Relaxed structures: amorphous SiO2/HfO2 with an oxide layer of 75% La and 25% Sr

Each slab has the added oxide between SiO2 below and HfO2 above. Learned potentials melted, quenched and relaxed it. DFT then relaxed only its middle, for up to 12 steps.

A slab (Hf24La6O107Si24Sr2), relaxed in r2SCAN:
163
Lattice="10.5 0 0 0 10.5 0 0 0 29" pbc="T T F"
O 4.412 6.795 5.014
O 7.144 5.593 5.115
O 6.762 8.245 5.153
O 9.366 8.758 5.162
O 7.743 0.365 5.348
O 1.712 7.989 5.344
O 1.966 5.513 5.55
Si 6.051 6.814 5.529
O 9.973 4.476 5.596
Si 2.872 6.86 5.734
Si 7.913 9.271 5.742
O 7.751 3.126 5.893
Si 8.308 4.665 5.919
O 5.55 1.588 6.023
Si 0.274 8.526 5.982
Si 7.18 1.645 6.223
Si 0.908 4.649 6.456
O 0.64 10.018 6.473
O 3.124 0.401 6.574
O 1.903 3.441 6.979
Si 4.538 0.977 7.141
O 5.881 6.712 7.141
O 10.245 7.582 7.181
O 8.402 5.485 7.316
O 3.268 7.054 7.312
Si 1.796 0.036 7.444
O 7.734 9.245 7.391
O 4.245 4.676 7.516
O 7.498 1.3 7.801
O 0.429 5.288 7.888
Si 4.544 6.226 7.899
Si 3.195 3.532 7.991
Si 9.655 6.299 7.966
O 5.365 10.351 7.992
O 4.045 2.17 8.099
O 1.057 1.199 8.339
Si 6.973 10.341 8.35
O 2.264 9.379 8.49
O 2.855 3.927 9.521
O 9.42 6.521 9.509
O 4.647 6.553 9.459
Si 0.437 1.331 9.845
O 9.344 1.245 9.916
O 7.293 10.171 9.908
Si 2.328 9.63 10.097
O 7.086 6.851 10.441
O 3.808 10.25 10.53
O 1.106 0.051 10.625
O 0.833 2.701 10.568
Si 8.063 0.82 10.823
Si 5.532 6.689 10.781
Si 1.963 3.825 10.864
Si 8.65 6.863 10.872
O 7.002 1.959 11.156
O 2.488 8.419 11.238
O 9.189 8.36 11.203
O 1.389 5.2 11.383
O 5.161 8.078 11.601
Si 3.938 9.124 11.727
O 5.279 5.53 11.839
O 2.956 3.144 12.048
O 8.639 0.168 12.22
O 8.936 5.971 12.178
La 5.549 3.255 12.298
Si 9.019 9.116 12.631
La 0.521 6.165 13.198
O 3.961 9.733 13.195
O 7.714 8.611 13.435
O 10.38 8.876 13.481
Si 2.54 3.038 13.675
La 6.283 6.871 13.925
O 1.586 1.779 14.049
O 6.408 4.592 14.043
O 6.989 2.131 14.103
O 1.701 4.35 14.079
Sr 6.263 10.427 14.106
La 1.765 9.983 14.317
O 4.013 2.813 14.375
Si 7.067 3.455 14.973
O 8.609 3.93 15.349
O 2.671 8.104 15.595
O 10.369 5.823 15.7
O 7.798 6.519 15.665
O 5.547 8.217 15.68
O 4.766 0.537 15.911
Sr 0.464 3.105 15.888
Si 8.87 5.409 16.099
O 6.223 3.357 16.367
O 2.24 0.05 16.535
Hf 4.331 2.399 16.49
Hf 4.076 9.246 16.565
O 2.72 3.641 16.729
La 1.542 7.05 17.467
O 8.473 5.089 17.663
La 6.955 7.299 17.79
O 8.283 9.219 18.11
O 8.346 1.889 18.176
O 0.51 5.027 18.219
O 0.487 9.067 18.233
O 5.597 9.389 18.156
O 3.256 1.823 18.259
O 5.762 1.924 18.3
O 0.667 1.966 18.27
O 5.84 5.216 18.3
O 3.164 8.695 18.365
Hf 1.801 0.173 18.538
Hf 7.104 3.606 18.503
Hf 7.214 0.268 18.699
Hf 2.033 3.731 18.685
O 3.014 5.656 18.74
O 8.581 7.075 19.572
Hf 9.685 8.864 19.737
Hf 9.761 1.956 19.8
Hf 4.603 5.306 19.844
Hf 9.794 5.448 19.785
Hf 4.468 1.866 19.902
O 8.583 3.746 19.913
Hf 4.51 9.066 19.859
O 3.254 0.154 20.078
O 8.555 0.21 20.154
O 3.402 3.582 20.152
O 5.403 7.217 20.168
O 0.557 0.209 20.253
O 5.846 0.165 20.324
O 0.624 3.605 20.33
O 5.914 3.585 20.281
O 0.524 7.142 20.258
O 9.912 1.907 21.944
O 9.91 5.406 21.944
O 9.91 8.907 21.944
O 4.658 1.909 21.968
O 4.657 5.408 21.967
O 4.657 8.907 21.968
O 1.94 1.901 22.153
O 7.185 1.91 22.152
O 1.939 5.402 22.151
O 7.184 5.407 22.152
O 1.939 8.903 22.154
O 7.182 8.908 22.154
Hf 0.825 0.152 22.432
Hf 6.069 0.159 22.449
Hf 0.825 3.652 22.429
Hf 6.069 3.658 22.45
Hf 0.824 7.153 22.429
Hf 6.069 7.157 22.45
Hf 8.662 1.907 23.532
Hf 3.404 5.402 23.549
Hf 8.662 5.406 23.532
Hf 8.661 8.906 23.532
Hf 3.405 1.901 23.551
Hf 3.405 8.902 23.551
O 4.7 0.156 23.924
O 9.953 0.157 23.9
O 4.7 3.655 23.925
O 9.955 3.654 23.9
O 4.7 7.153 23.924
O 9.954 7.157 23.899
O 2.257 0.151 23.972
O 7.514 0.16 23.967
O 2.257 3.652 23.967
O 7.515 3.659 23.968
O 2.257 7.151 23.967
O 7.515 7.157 23.966

A slab (Hf24La6O107Si24Sr2), relaxed in r2SCAN:
163
Lattice="10.5 0 0 0 10.5 0 0 0 29" pbc="T T F"
O 4.008 6.889 5.161
O 0.987 2.714 5.299
O 1.86 5.415 5.287
O 1.375 8.033 5.344
O 0.278 0.039 5.491
O 5.607 4.732 5.531
O 6.736 7.254 5.545
O 9.162 8.438 5.699
Si 2.464 6.873 5.757
O 5.872 1.86 5.882
Si 0.933 4.253 5.92
Si 5.41 6.345 5.855
O 9.908 4.815 6.026
Si 0.179 8.973 5.998
O 6.916 9.828 6.144
Si 1.073 1.298 6.15
Si 6.163 3.413 6.348
Si 7.649 8.38 6.336
O 2.594 0.757 6.371
O 7.766 3.491 6.367
Si 6.219 0.589 6.879
Si 8.824 4.387 7.166
O 1.383 4.031 7.45
O 2.664 7.051 7.377
O 5.21 6.527 7.453
O 4.829 0.07 7.575
O 0.377 8.959 7.596
O 0.527 1.597 7.68
Si 3.307 0.58 7.826
O 5.564 3.476 7.849
O 8.032 5.595 7.846
O 7.77 8.082 7.947
O 7.292 1.156 7.991
Si 3.836 6.4 8.304
O 3.392 2.081 8.449
Si 0.557 3.048 8.428
O 9.531 3.603 8.406
O 3.46 4.846 8.427
Si 4.21 3.451 8.712
O 2.446 10.055 8.789
Si 7.919 6.801 8.909
Si 1.075 9.268 9.027
Si 7.515 1.433 9.578
O 4.052 7.221 9.647
O 9.271 6.765 9.778
O 1.168 7.851 9.78
O 0.93 2.591 9.933
O 9.076 1.326 9.975
O 6.684 6.702 10
O 0.379 10.26 10.106
O 7.007 2.792 10.19
O 6.904 0.052 10.268
O 4.416 3.403 10.352
Si 0.078 1.335 10.562
Si 0.18 6.866 10.615
Si 5.247 7.217 10.749
O 0.918 5.53 11.018
O 4.54 0.784 11.224
O 5.39 8.721 11.293
Si 5.812 10.284 11.47
Si 4.315 2.353 11.658
La 6.722 4.482 11.756
O 4.91 6.08 11.815
O 10.155 7.689 11.948
Sr 8.878 9.897 11.945
O 0.061 1.294 12.139
O 2.874 2.581 12.333
La 2.49 5.023 12.649
O 5.441 2.808 12.731
O 6.659 0.015 12.81
O 1.952 7.373 13.331
Si 0.453 7.916 13.382
O 7.481 5.615 13.542
O 0.211 9.508 13.634
La 1.914 0.81 13.769
O 1 4.417 14.231
O 3.884 10.402 14.192
O 10.003 7.281 14.567
Si 6.617 6.296 14.724
O 6.214 7.822 14.744
La 5.71 1.011 14.797
O 5.087 5.49 14.797
Sr 3.786 8.058 15.152
Hf 0.007 5.54 15.447
O 6.135 3.29 15.789
O 3.512 3.493 15.77
O 1.519 0.009 15.922
Si 4.854 4.338 15.947
La 9.699 9.588 15.878
O 7.631 0.156 16.003
O 9.511 3.716 15.998
O 7.424 5.84 16.14
O 1.797 6.309 16.055
Hf 7.798 3.567 16.885
La 1.483 3.186 17.026
O 5.281 0.84 17.384
O 5.09 5.169 17.378
O 10.45 5.559 17.548
O 8.238 8.417 17.52
O 0.027 1.076 17.577
O 2.934 8.493 17.565
O 5.715 8.435 17.728
O 0.384 8.551 17.728
Hf 6.898 10.182 17.847
Hf 1.709 6.78 18.014
Hf 6.984 6.781 17.974
Hf 1.73 10.279 17.98
O 7.917 2.003 18.121
O 2.662 1.672 18.175
O 2.46 4.755 18.401
O 7.795 4.757 18.455
Hf 4.396 1.332 19.139
Hf 9.508 1.417 19.215
Hf 4.281 8.5 19.206
Hf 4.236 5.057 19.253
Hf 9.558 5.186 19.31
Hf 9.516 8.539 19.252
O 8.345 10.212 19.318
O 10.408 3.289 19.534
O 3.147 6.852 19.496
O 8.344 6.891 19.501
O 3.164 10.153 19.481
O 5.095 3.218 19.63
O 5.652 6.638 19.629
O 0.389 6.791 19.734
O 0.395 10.246 19.725
O 5.691 10.241 19.711
O 4.415 1.493 21.38
O 9.665 1.496 21.368
O 4.415 4.992 21.38
O 9.669 4.998 21.365
O 4.411 8.5 21.38
O 9.665 8.507 21.366
O 1.697 1.497 21.571
O 6.943 1.494 21.574
O 1.697 4.995 21.567
O 6.943 4.997 21.566
O 1.694 8.499 21.573
O 6.941 8.497 21.567
Hf 0.584 6.746 21.849
Hf 0.582 3.245 21.851
Hf 5.83 3.245 21.86
Hf 5.829 6.746 21.86
Hf 0.581 10.249 21.853
Hf 5.826 10.246 21.863
Hf 3.166 1.494 22.966
Hf 8.42 1.495 22.956
Hf 3.166 4.992 22.964
Hf 8.419 4.997 22.95
Hf 3.165 8.496 22.966
Hf 8.418 8.498 22.952
O 4.463 3.242 23.336
O 9.713 3.248 23.321
O 4.464 6.745 23.336
O 9.716 6.75 23.318
O 4.462 10.245 23.341
O 9.714 10.249 23.329
O 2.018 3.246 23.387
O 7.274 3.25 23.381
O 2.021 6.744 23.381
O 7.275 6.748 23.38
O 2.019 10.247 23.387
O 7.273 10.244 23.385

A slab (Hf24La6O107Si24Sr2), relaxed in r2SCAN:
163
Lattice="10.5 0 0 0 10.5 0 0 0 30" pbc="T T F"
O 7.545 0.778 5.482
O 10.329 0.141 5.598
O 1.851 8.677 5.71
O 4.796 1.503 5.825
O 2.401 5.958 5.927
O 2.276 0.732 5.976
O 6.737 3.185 5.994
Si 8.825 0.057 6.21
Si 6.364 1.635 6.239
O 4.416 7.71 6.211
O 8.548 8.969 6.205
Si 1.202 10.078 6.303
O 6.147 5.694 6.405
Si 2.773 7.508 6.363
O 2.776 3.269 6.486
Si 3.366 1.736 6.592
O 0.393 4.509 6.941
Si 2.027 4.667 6.895
Si 6.69 4.343 7.106
O 9.346 6.672 7.146
Si 5.548 6.995 7.167
Si 8.456 7.984 7.471
O 8.212 4.478 7.649
O 8.913 0.657 7.742
O 6.854 7.806 7.679
O 6.475 1.238 7.821
Si 9.656 5.201 7.757
O 0.888 9.844 7.893
O 2.497 7.604 7.962
O 3.584 1.217 8.108
O 5.593 3.934 8.248
O 2.55 5.073 8.383
O 4.798 6.534 8.527
Si 7.773 1.135 8.804
O 9.142 8.653 8.775
Si 3.217 6.475 8.873
Si 0.05 9.358 9.196
O 10.115 5.268 9.305
Si 3.852 1.047 9.67
O 7.259 10.431 9.75
O 8.113 2.364 9.775
Si 5.401 3.647 9.839
O 4.627 10.143 10.017
O 0.83 8.296 10.149
O 10.195 0.13 10.165
O 5.295 1.92 10.151
O 3.958 4.04 10.382
O 3.082 6.475 10.476
O 2.626 1.46 10.594
O 6.675 4.303 10.565
Si 6 0.216 10.693
Si 10.362 5.059 10.885
Si 7.864 3.289 11.136
O 1.394 4.617 11.198
Si 2.983 5.03 11.289
O 9.274 4.003 11.44
O 9.964 6.473 11.582
Si 0.367 7.838 11.665
Si 10.173 0.053 11.815
O 9.739 8.97 12.127
O 6.53 10.462 12.138
Si 2.474 1.14 12.243
O 1.206 0.135 12.321
O 7.145 2.701 12.424
O 3.93 0.434 12.476
O 9.223 1.083 12.538
O 3.638 5.122 12.732
O 1.54 7.641 12.675
O 2.277 2.361 13.237
La 7.533 8.077 13.366
O 5.249 8.707 13.471
Hf 7.475 1.113 13.695
Si 4.518 10.153 13.825
La 3.361 7.258 13.882
Sr 4.237 3.244 14.396
O 5.485 0.785 14.537
O 3.174 9.669 14.546
O 8.14 9.907 14.47
O 7.813 2.02 15.392
La 0.876 2.63 15.428
O 7.427 7.673 15.449
O 2.474 4.234 15.595
O 10.285 8.215 15.667
O 9.499 4.019 15.778
O 3.145 7.372 16.07
Si 8.146 3.377 16.29
O 6.669 4.055 16.297
Hf 8.757 9.105 16.314
La 1.667 9.323 16.325
O 2.418 1.195 16.404
O 9.997 0.328 16.541
Sr 6.588 6.333 17.226
La 2.513 5.667 17.344
La 6.15 1.497 17.523
O 8.355 2.632 17.809
O 4.208 2.726 17.987
O 8.495 7.901 18.078
O 4.351 0.01 18.171
O 0.852 2.368 18.193
O 7.961 10.378 18.163
O 0.997 7.598 18.337
Hf 2.682 1.352 18.376
Hf 9.78 1.033 18.461
O 0.665 4.942 18.454
O 8.201 5.236 18.521
O 4.617 5.411 18.465
O 1.159 10.314 18.519
Hf 9.821 6.441 18.883
O 5.967 7.993 19.49
O 6.289 2.709 19.627
Hf 4.496 3.678 19.779
Hf 7.994 3.799 19.846
O 3.207 8.011 19.785
Hf 8.045 9.081 19.802
Hf 0.804 3.614 19.922
Hf 1.155 8.88 19.905
Hf 4.598 9.599 19.895
O 9.6 2.527 20.041
O 2.684 2.711 20.006
Hf 4.615 6.59 20.073
O 9.707 10.327 20.208
O 9.793 7.837 20.312
O 3.044 5.252 20.45
O 6.401 10.349 20.427
O 2.809 10.46 20.425
O 9.788 5.076 20.496
O 6.147 5.182 20.489
O 1.058 3.888 22.065
O 4.559 3.888 22.062
O 8.061 3.889 22.06
O 1.051 9.139 22.057
O 4.56 9.138 22.057
O 8.07 9.139 22.057
O 8.061 1.166 22.248
O 8.058 6.415 22.249
O 1.058 1.166 22.252
O 4.559 1.163 22.253
O 1.056 6.414 22.253
O 4.557 6.412 22.254
Hf 9.809 0.047 22.542
Hf 2.806 0.052 22.54
Hf 6.311 0.05 22.539
Hf 2.805 5.298 22.547
Hf 6.309 5.299 22.544
Hf 9.806 5.297 22.545
Hf 1.058 2.632 23.647
Hf 4.559 2.635 23.644
Hf 8.061 2.633 23.642
Hf 1.055 7.886 23.641
Hf 4.558 7.885 23.641
Hf 8.06 7.885 23.64
O 2.808 3.928 24.02
O 6.31 3.927 24.015
O 9.804 3.925 24.018
O 2.804 9.178 24.009
O 6.311 9.178 24.009
O 9.809 9.177 24.02
O 2.808 1.486 24.068
O 6.31 1.486 24.067
O 9.809 1.482 24.07
O 2.807 6.739 24.069
O 6.309 6.737 24.067
O 9.806 6.733 24.069

A slab (Hf24La6O107Si24Sr2), relaxed in r2SCAN:
163
Lattice="10.5 0 0 0 10.5 0 0 0 29" pbc="T T F"
O 3.939 5.173 5.091
O 6.318 6.711 5.068
O 8.316 8.392 5.246
O 1.421 1.264 5.322
O 9.181 1.003 5.388
O 1.202 4.577 5.386
O 3.978 0.631 5.522
O 0.269 9.429 5.522
O 8.992 4.563 5.584
O 10.44 6.802 5.594
O 5.67 9.144 5.554
O 6.534 1.057 5.747
Si 5.37 5.598 5.759
Si 6.825 8.054 5.829
Si 0.126 0.5 5.905
O 6.305 4.277 5.916
Si 2.709 4.539 5.978
Si 9.786 8.22 5.952
Si 10.389 5.257 6.067
Si 5.329 0.082 6.197
Si 2.78 1.459 6.191
O 3.137 3.019 6.276
Si 7.97 1.132 6.469
Si 7.769 4.099 6.574
O 8.038 2.604 7.104
O 4.993 6.322 7.16
O 2.613 5.385 7.362
O 0.086 0.824 7.517
O 7.034 8.044 7.458
O 9.595 8.329 7.568
O 8.042 10.459 7.581
O 2.591 0.856 7.692
O 10.423 5.112 7.701
O 5.168 0.045 7.82
O 7.86 4.992 7.924
Si 8.206 8.943 8.147
Si 3.793 6.082 8.203
Si 1.27 0.757 8.618
Si 9.235 4.966 8.793
O 3.335 7.481 8.887
O 4.449 5.073 9.29
O 1.204 9.808 9.365
Si 5.195 0.298 9.451
O 1.136 1.897 9.712
O 9.196 6.341 9.659
O 8.179 8.765 9.738
O 4.101 1.446 9.886
O 9.399 3.833 9.922
O 6.663 0.746 10.028
O 4.763 9.33 10.21
Si 3.704 8.06 10.362
O 9.442 1.028 10.518
Si 8.941 7.596 10.583
Si 4.672 5.222 10.874
Si 1.038 9.277 10.878
Si 7.929 1.102 11.076
O 10.347 8.212 11.117
Si 0.584 1.54 11.231
O 4.057 6.703 11.21
O 2.463 8.609 11.244
Si 3.716 2.152 11.34
Si 9.169 3.595 11.541
O 4.066 3.832 11.482
O 6.175 5.348 11.521
O 7.781 2.685 11.661
O 2.202 1.979 11.852
O 8.048 7.316 11.899
O 0.742 10.492 11.915
O 10.38 2.671 12.185
O 7.756 0.123 12.346
O 4.741 1.51 12.365
O 9.275 4.967 12.387
Si 6.841 6.428 12.603
La 5.661 9.932 13.136
O 5.8 7.495 13.171
Sr 5.479 3.433 13.645
La 9.49 9.298 13.799
O 7.332 5.587 13.908
O 0.188 7.268 14.113
O 0.964 4.7 14.42
Hf 9.614 5.556 14.359
O 7.402 9.342 14.608
O 5.59 1.043 14.765
O 9.847 0.704 15.021
La 0.927 2.505 14.973
La 2.373 6.474 15.068
O 4.194 4.628 15.196
La 7.575 1.284 15.627
La 6.395 7.223 15.564
O 4.186 7.725 15.578
O 9.319 3.867 15.654
O 8.826 6.86 15.92
O 2.695 2.539 16.519
Sr 4.024 0.417 16.833
Hf 4.02 3.966 17.074
O 2.907 5.832 17.346
O 2.501 8.814 17.258
O 7.743 10.198 17.299
O 5.495 2.49 17.365
O 0.343 5.672 17.427
O 0.272 2.116 17.517
O 5.502 5.903 17.479
O 5.44 9.016 17.48
Hf 9.627 3.941 17.658
O 10.283 9.202 17.728
Hf 9.487 7.262 17.779
Hf 4.05 7.567 17.818
O 8.228 2.41 17.89
Hf 9.368 0.564 18.171
O 8.362 5.298 18.353
O 7.811 7.697 18.744
O 2.623 0.486 18.855
O 2.821 3.859 18.933
Hf 1.52 9.191 18.965
Hf 6.688 9.402 19.009
Hf 1.67 2.196 19.07
Hf 6.563 2.161 19.085
Hf 1.663 5.684 19.05
Hf 6.628 5.887 19.119
O 2.718 7.46 19.384
O 5.429 0.535 19.485
O 0.243 3.963 19.489
O 0.209 7.331 19.488
O 0.255 0.49 19.613
O 8.009 0.491 19.606
O 5.812 4.018 19.561
O 5.417 7.537 19.577
O 1.411 2.231 21.199
O 6.661 2.231 21.201
O 1.411 5.74 21.197
O 6.661 5.736 21.201
O 1.413 9.238 21.198
O 6.662 9.237 21.201
O 4.134 2.241 21.395
O 9.383 2.242 21.395
O 4.134 5.74 21.396
O 9.382 5.74 21.393
O 4.134 9.239 21.394
O 9.385 9.239 21.394
Hf -0.001 0.49 21.682
Hf 5.249 0.49 21.684
Hf 5.248 3.991 21.687
Hf 10.497 3.992 21.684
Hf -0.001 7.49 21.682
Hf 5.249 7.491 21.684
Hf 2.663 2.237 22.783
Hf 7.914 2.238 22.785
Hf 2.662 5.739 22.783
Hf 7.914 5.739 22.785
Hf 2.663 9.238 22.783
Hf 7.915 9.238 22.785
O 1.37 0.49 23.155
O 3.811 0.489 23.208
O 6.621 0.49 23.157
O 9.062 0.489 23.207
O 1.371 3.991 23.153
O 3.811 3.989 23.211
O 6.62 3.989 23.159
O 9.062 3.991 23.211
O 1.37 7.491 23.155
O 3.811 7.489 23.209
O 6.62 7.493 23.157
O 9.062 7.488 23.209

A slab (Hf24La6O107Si24Sr2), relaxed in r2SCAN:
163
Lattice="10.5 0 0 0 10.5 0 0 0 29" pbc="T T F"
O 1.486 5.811 5.063
O 2.027 2.975 5.319
O 1.448 0.438 5.357
O 0.643 8.482 5.42
O 9.312 0.175 5.738
O 3.98 1.221 5.735
O 10.128 4.132 5.816
Si 1.259 4.335 5.777
O 6.756 0.891 5.9
Si 1.515 7.2 5.973
O 5.111 9.277 5.981
Si 0.287 9.986 5.979
Si 2.407 1.551 6.053
O 3.102 7.544 6.186
Si 5.26 0.381 6.306
Si 8.188 0.898 6.712
Si 4.492 8.036 6.864
O 8.543 2.497 7.039
O 7.865 5.227 6.993
Si 9.067 4.085 7.072
O 5.612 6.841 7.06
O 1.867 4.511 7.28
O 0.76 6.857 7.379
O 0.387 9.993 7.602
O 2.063 1.444 7.683
O 5.217 0.581 7.906
Si 6.961 6.324 7.858
O 8.077 10.421 8.057
Si 0.943 5.465 8.2
O 10.018 4.666 8.323
O 7.754 7.709 8.291
O 4.125 8.691 8.321
Si 0.948 0.635 8.604
Si 7.752 9.134 8.978
Si 4.861 9.972 9.014
O 10.102 1.342 9.243
O 6.527 5.624 9.231
O 1.594 5.85 9.616
O 6.263 9.289 9.568
O 1.84 0.109 9.866
O 8.426 3.313 9.986
O 8.919 9.08 10.107
Si 8.864 1.827 10.249
O 4.598 0.348 10.362
O 7.395 1.03 10.53
O 2.284 8.218 10.765
Si 1.528 6.791 10.915
Si 5.923 0.833 11.226
La 6.961 4.621 11.173
Si 1.87 9.729 11.222
O 10.45 7.151 11.266
Si 9.704 8.598 11.404
O 9.602 1.711 11.737
O 5.428 2.325 11.77
O 0.596 4.053 11.845
O 0.345 9.671 11.813
O 2.284 5.97 12.089
Si 9.969 3.107 12.523
O 2.765 10.251 12.467
O 6.129 10.291 12.453
O 2.978 3.407 12.709
O 7.027 6.47 12.668
O 8.692 8.637 12.666
Si 1.829 4.57 12.781
O 8.618 3.868 12.898
Si 4.557 3.023 13.008
O 5.338 4.428 13.221
Si 7.908 7.473 13.495
O 0.134 2.544 13.911
Si 2.88 9.628 13.999
Si 5.992 9.829 13.995
O 2.267 8.152 14.06
La 9.28 0.693 14.295
O 4.499 2.072 14.298
O 1.439 4.888 14.331
O 6.739 8.349 14.343
O 4.465 9.502 14.382
O 8.92 6.799 14.538
O 6.857 0.298 14.918
La 5.381 5.984 14.893
O 2.092 0.091 15.045
Sr 9.286 4.321 15.214
La 0.67 7.118 15.197
La 2.36 2.592 15.544
O 10 9.347 15.503
O 8.451 2.205 15.879
O 7.041 4.965 16.01
La 6.045 2.294 16.201
O 4.222 4.447 16.152
O 0.379 1.533 16.503
Sr 7.808 8.845 16.677
Hf 0.9 10.075 16.772
O 4.029 1.223 16.888
O 1.348 7.998 17.188
O 9.005 6.847 17.6
O 7.465 0.588 17.717
O 2.036 3.835 17.7
Hf 9.137 1.908 17.829
O 9.756 3.964 17.813
O 6.406 7.19 17.758
O 3.78 6.852 17.944
Hf 7.501 5.476 17.95
O 7.283 3.354 18.146
Hf 3.833 4.702 18.153
O 2.197 10.278 18.342
O 9.982 10.405 18.253
O 4.633 2.967 18.603
Hf 4.014 0.747 18.768
O 5.443 9.498 18.885
Hf 2.03 7.361 19.035
Hf 0.702 3.966 19.134
O 5.702 5.259 19.239
O 0.531 5.993 19.299
Hf 5.108 7.468 19.301
O 0.149 2.053 19.396
Hf 9.484 7.256 19.503
Hf 7.089 0.022 19.564
Hf 0.897 0.234 19.831
Hf 6.25 3.224 19.827
O 0.578 8.614 19.838
O 2.906 5.4 19.893
O 8.336 5.565 19.92
O 5.631 1.344 19.968
O 2.67 1.545 20.041
O 8.094 1.808 20.003
O 3.362 8.488 20.004
O 8.114 8.772 19.963
O 4.528 0.027 21.616
O 9.775 0.037 21.605
O 4.532 3.53 21.614
O 9.777 3.534 21.608
O 4.532 7.022 21.619
O 9.78 7.031 21.609
O 2.001 0.022 21.8
O 7.248 0.037 21.808
O 2.002 3.522 21.802
O 7.25 3.539 21.813
O 2.006 7.021 21.807
O 7.25 7.034 21.812
Hf 3.118 1.774 22.094
Hf 8.363 1.787 22.093
Hf 3.12 5.27 22.097
Hf 8.365 5.286 22.097
Hf 3.118 8.773 22.099
Hf 8.363 8.786 22.091
Hf 0.528 0.025 23.188
Hf 5.779 0.032 23.202
Hf 0.529 3.523 23.192
Hf 5.779 3.532 23.204
Hf 0.53 7.023 23.193
Hf 5.781 7.03 23.206
O 1.677 1.771 23.615
O 4.485 1.782 23.571
O 6.928 1.784 23.624
O 9.736 1.782 23.565
O 1.674 5.27 23.616
O 4.482 5.274 23.579
O 6.927 5.286 23.63
O 9.734 5.281 23.57
O 1.673 8.772 23.616
O 4.482 8.779 23.578
O 6.925 8.784 23.621
O 9.732 8.786 23.563

A slab (Hf24La6O107Si24Sr2), relaxed in r2SCAN:
163
Lattice="10.5 0 0 0 10.5 0 0 0 29" pbc="T T F"
O 3.78 10.468 5.183
O 1.109 0.936 5.262
O 6.567 9.819 5.442
O 9.047 0.356 5.473
O 8.426 7.992 5.6
Si 2.573 0.771 5.943
Si 8.095 9.594 5.974
Si 10.237 1.318 6.097
O 10.096 2.97 6.107
O 6.473 6.124 6.099
Si 5.128 10.182 6.107
O 3.135 2.263 6.281
O 8.878 5.301 6.346
Si 7.968 6.648 6.456
O 5.051 3.951 6.626
O 5.435 1.147 6.789
O 4.681 8.892 6.992
Si 4.541 2.48 7.077
Si 9.962 4.317 7.069
Si 5.628 5.337 7.249
O 0.673 5.413 7.349
O 2.347 10.496 7.378
O 8.275 9.634 7.587
O 10.433 0.871 7.652
O 2.32 7.533 7.767
O 4.578 6.407 7.857
O 7.896 7.128 8.025
Si 3.906 7.888 8.006
Si 0.96 6.769 8.242
O 10.276 7.886 8.23
O 6.603 4.826 8.448
Si 1.273 0.52 8.482
O 9.624 3.639 8.516
Si 8.754 8.41 8.539
O 4.354 2.448 8.684
O 1.764 1.833 9.233
O 4.227 8.312 9.522
O 1.162 9.838 9.572
Si 3.18 2.432 9.779
O 1.22 6.996 9.902
Si 6.634 5.293 10.019
Si 9.5 3.934 10.149
O 8.455 8.581 10.081
O 2.71 3.904 10.174
O 6.424 6.882 10.179
O 8.134 4.791 10.492
Si 1.233 8.502 10.572
Si 5.286 7.929 10.724
O 0.297 4.67 10.831
O 9.442 2.49 10.865
O 5.391 4.697 10.943
O 3.652 1.51 10.989
O 5.915 9.271 11.264
O 8.379 0.24 11.353
Si 1.775 4.244 11.478
O 10.463 8.913 11.532
Si 8.839 9.172 11.548
O 2.418 8.78 11.6
La 5.66 0.853 11.918
O 4.581 7.068 11.921
Si 8.891 1.606 12.117
O 2.769 5.393 12.111
Si 4.448 5.445 12.12
La 1.698 0.609 12.285
O 1.577 3.075 12.556
O 7.55 2.245 12.736
O 8.425 8.673 12.999
O 9.991 1.188 13.208
O 3.824 10.42 13.439
O 4.972 4.984 13.542
O 4.93 2.168 13.929
La 2.629 8.049 13.855
O 1.361 9.866 14.147
Sr 8.231 6.646 14.332
Si 4.31 0.864 14.67
O 5.909 7.459 14.65
O 0.339 7.324 14.861
La 6.973 2.535 15.031
La 9.727 9.821 14.958
Sr 1.393 3.183 15.142
O 5.687 0.174 15.241
O 2.265 5.54 15.313
La 4.851 5.732 15.68
O 3.24 1.302 15.791
O 7.346 4.806 15.839
O 8.569 1.158 15.9
Si 0.866 6.179 15.901
O 3.816 8.033 16.026
O 8.041 8.431 15.972
O 10.255 4.983 16.079
Hf 5.895 8.823 16.055
O 1.259 6.904 17.349
O 6.219 7.266 17.444
O 1.488 2.501 17.46
O 6.819 2.619 17.461
Hf 8.414 4.655 17.52
O 1.88 9.93 17.66
O 4.428 9.88 17.735
O 6.999 9.982 17.706
O 9.395 2.947 17.846
O 4.032 3.382 17.846
O 9.625 9.903 17.753
Hf 2.97 1.179 17.889
Hf 8.337 1.158 17.949
O 9.121 6.496 17.936
O 3.866 6.122 18.013
Hf 3.048 8.257 17.953
Hf 8.275 8.329 18.052
Si 3.375 4.677 18.618
O 6.848 4.833 18.914
O 1.841 4.685 19.098
Hf 0.464 2.883 19.174
Hf 5.794 2.913 19.18
Hf 0.332 6.503 19.211
Hf 5.736 6.583 19.276
Hf 0.561 9.938 19.269
Hf 5.734 10.013 19.301
O 4.41 1.293 19.538
O 1.666 8.133 19.497
O 1.716 1.167 19.551
O 6.941 1.238 19.56
O 6.952 8.224 19.639
O 9.683 1.177 19.657
O 9.828 4.707 19.684
O 4.37 8.198 19.664
O 9.671 8.225 19.709
O 4.464 4.682 19.849
O 0.338 2.964 21.386
O 5.591 2.964 21.391
O 0.342 6.46 21.384
O 5.591 6.465 21.392
O 0.341 9.961 21.386
O 5.594 9.961 21.39
O 3.066 2.967 21.588
O 8.312 2.965 21.579
O 3.064 6.467 21.586
O 8.314 6.468 21.579
O 3.063 9.968 21.588
O 8.316 9.965 21.58
Hf 4.18 1.217 21.879
Hf 9.429 1.217 21.867
Hf 4.18 4.718 21.876
Hf 9.428 4.716 21.866
Hf 4.178 8.219 21.878
Hf 9.43 8.216 21.866
Hf 1.593 2.965 22.972
Hf 6.846 2.963 22.974
Hf 1.592 6.464 22.972
Hf 6.847 6.466 22.973
Hf 1.59 9.965 22.973
Hf 6.848 9.962 22.974
O 0.299 1.215 23.341
O 5.553 1.215 23.348
O 0.299 4.716 23.34
O 5.552 4.718 23.349
O 0.298 8.216 23.341
O 5.552 8.22 23.348
O 2.739 1.216 23.403
O 7.995 1.214 23.395
O 2.74 4.716 23.4
O 7.993 4.716 23.392
O 2.738 8.216 23.401
O 7.995 8.214 23.396
